Relaxed surfaces of PAsO4 (R3)

Miller indices refer to the conventional cell with roughly a = 4.7 Å, c = 13.7 Å. A slab's termination, or an adsorbate's site, needn't be the most stable one. Unless it was free, the lattice is the bulk crystal's, which may come from another functional.

A (10-11) slab (8 As, 32 O and 8 P atoms), relaxed in r2SCAN+rVV10 with the first 22 atoms held:
48
Lattice="4.6609 0 0 0 9.1534 0 0 0 29.3124" pbc="T T F"
O 2.33 3.179 11.446
O 0 7.756 11.446
P 2.33 1.764 11.881
P 0 6.34 11.881
O 0.895 1.239 12.193
O 3.225 5.816 12.193
O 3.173 1.541 13.175
O 0.843 6.118 13.175
As 0 0.624 13.639
As 2.33 5.201 13.639
O 0.593 1.997 14.656
O 2.923 6.573 14.656
O 0 4.366 15.304
O 2.33 8.942 15.304
P 0 2.95 15.739
P 2.33 7.527 15.739
O 3.225 2.426 16.051
O 0.895 7.002 16.051
O 0.843 2.728 17.033
O 3.173 7.304 17.033
As 2.33 1.811 17.497
As 0 6.387 17.497
O 0.106 0.773 6.628
P 4.252 0.907 7.97
O 3.499 2.303 8.286
O 3.164 8.973 8.36
O 0.553 4.242 8.603
O 1.23 6.699 8.663
O 0.701 0.848 9.137
P 1.369 5.371 9.268
O 2.819 4.867 9.41
As 3.969 3.367 9.624
As 1.964 8.757 9.646
O 2.9 0.861 10.792
O 0.674 5.374 10.822
O 2.985 3.17 18.499
O 0.536 7.872 18.506
O 0.144 0.835 19.725
P 4.616 8.43 19.821
P 2.564 3.733 19.903
O 3.137 8.065 19.932
O 2.687 5.191 19.95
O 1.091 3.216 20.129
O 3.387 2.942 20.983
O 0.666 7.888 21.067
As 0.244 2.013 21.183
As 2.453 8.067 21.755
O 2.544 0.545 21.968

A (10-11) slab (4 As, 16 O and 4 P atoms), relaxed in r2SCAN+rVV10 with the first 10 atoms held:
24
Lattice="4.6609 0 0 -2.3305 4.5767 0 0 0 28.2954" pbc="T T F"
O 2.33 3.179 11.446
P 2.33 1.764 11.881
O 0.895 1.239 12.193
O 3.173 1.541 13.175
As 0 0.624 13.639
O 0.593 1.997 14.656
O 0 4.366 15.304
P 0 2.95 15.739
O 3.225 2.426 16.051
O 0.843 2.728 17.033
O 0.785 0.633 6.74
P 0.408 0.694 8.161
O 3.579 0.21 8.392
O 0.636 2.143 8.662
O -1.184 4.214 9.087
As 0.439 3.865 9.679
O 2.928 0.878 10.779
As 2.237 1.563 17.311
O 0.04 0.477 18.309
O 2.638 2.553 18.854
P 2.157 3.963 19.275
O 0.625 3.864 19.671
O -1.822 4.198 20.692
As -0.132 3.997 21.295

A (10-11) slab (4 As, 16 O and 4 P atoms), relaxed in r2SCAN+rVV10 with the first 10 atoms held:
24
Lattice="4.6609 0 0 -2.3305 4.5767 0 0 0 28.2954" pbc="T T F"
O 2.33 3.179 11.446
P 2.33 1.764 11.881
O 0.895 1.239 12.193
O 3.173 1.541 13.175
As 0 0.624 13.639
O 0.593 1.997 14.656
O 0 4.366 15.304
P 0 2.95 15.739
O 3.225 2.426 16.051
O 0.843 2.728 17.033
O 0.751 0.607 6.706
P 0.344 0.734 8.116
O 3.51 0.265 8.348
O 0.543 2.211 8.533
O -1.258 4.321 9.119
As 0.383 3.911 9.636
O 2.925 0.877 10.774
As 2.237 1.564 17.31
O 0.036 0.48 18.313
O 2.64 2.555 18.853
P 2.155 3.962 19.275
O 0.622 3.861 19.669
O -1.826 4.196 20.695
As -0.136 3.985 21.293

A (01-15) slab (5 As, 20 O and 5 P atoms), relaxed in r2SCAN+rVV10 with the first 11 atoms held:
30
Lattice="4.6609 0 0 2.3305 8.0246 0 0 0 25.1372" pbc="T T F"
O 5.504 3.664 10.496
O 2.923 2.365 11.341
O 4.661 5.777 11.596
As 2.33 7.607 11.942
O 0.895 1.141 12.136
P 2.33 1.586 12.555
O 3.173 0.28 12.696
O 2.923 7.006 13.541
O 2.33 2.393 13.796
As 4.661 4.223 14.143
O 5.556 5.782 14.337
O 0.747 1.695 7.198
As 5.309 6.791 7.722
O 3.61 7.296 7.932
P 0.599 0.695 8.258
O 3.746 0.204 8.499
O 5.422 5.754 9.167
O 1.086 1.113 9.651
As 2.224 2.871 9.682
O 3.269 4.611 9.837
P 4.657 4.995 10.324
O 3.057 4.779 14.558
P 2.349 6.162 14.736
As 2.381 1.083 15.509
O 0.731 1.468 15.894
O 5.027 3.901 15.913
O 2.517 6.838 16.016
O 3.157 2.322 16.474
P 4.711 2.643 16.772
O 5.062 2.685 18.168

A (11-23) slab (6 As, 24 O and 6 P atoms), relaxed in r2SCAN+rVV10 with the first 15 atoms held:
36
Lattice="5.1359 0 0 2.115 7.791 0 0 0 26.4061" pbc="T T F"
O 5.069 5.414 11.008
O 3.719 0.534 11.054
O 1.775 3.701 11.239
As 3.577 6 11.844
P 3.535 0.435 12.6
O 4.531 7.166 12.844
O 2.954 1.806 13.064
O 3.719 4.717 13.11
O 4.796 0.092 13.296
As 1.462 2.391 13.901
P 3.535 4.617 14.656
O 2.416 3.558 14.901
O 2.954 5.988 15.121
O 1.604 1.108 15.167
O 4.796 4.275 15.353
O 2.858 7.75 6.958
As 5.621 5.771 7.979
P 2.98 7.465 8.386
O 4.354 6.81 8.845
O 5.665 4.264 8.95
O 1.868 6.433 8.906
O 0.692 0.87 9.4
As 4.097 1.576 9.72
P 5.664 4.069 10.564
O 4.589 2.937 10.734
P 2.262 1.136 16.627
O 3.639 1.612 16.668
As 2.674 6.515 16.861
O 4.234 7.399 17.007
O 3.365 5.013 17.526
O 1.203 1.825 17.563
As 6.057 3.589 17.867
O 4.616 3.361 18.901
P 3.482 4.471 19.049
O 2.15 3.647 19.217
O 3.735 5.527 20.01

A (2-1-13) slab (6 As, 24 O and 6 P atoms), relaxed in r2SCAN+rVV10 with the first 14 atoms held:
36
Lattice="5.1359 0 0 2.115 7.791 0 0 0 26.1747" pbc="T T F"
O 2.813 4.633 11.008
O 3.625 7.53 11.054
O 6.005 6.735 11.346
P 4.744 7.077 12.042
As 2.671 4.852 12.797
O 4.163 5.872 12.844
O 2.813 0.45 13.064
O 3.625 3.348 13.11
O 0.869 2.552 13.402
P 4.744 2.895 14.099
As 2.671 0.669 14.854
O 4.163 1.689 14.901
O 4.928 4.058 15.121
O 5.74 6.956 15.167
O 5.022 7.73 6.16
O 3.327 6.204 7.318
P 4.722 6.947 7.338
O 5.77 5.768 7.655
As 2.111 5.892 8.635
O 2.657 0.014 8.712
O 2.44 4.086 8.692
As 1.4 0.905 9.641
O 4.66 3.336 9.822
P 3.211 3.504 9.94
O 2.49 2.158 10.356
O 2.59 5.641 16.033
P 6.498 6.367 16.384
As 4.621 3.994 16.867
O 1.007 2.932 17.111
O 5.436 5.554 17.236
O 6.802 7.604 17.337
O 2.577 1.269 17.995
P 1.491 2.347 18.482
As 3.992 0.428 18.856
O 5.337 1.59 19.071
O 2.033 3.279 19.466
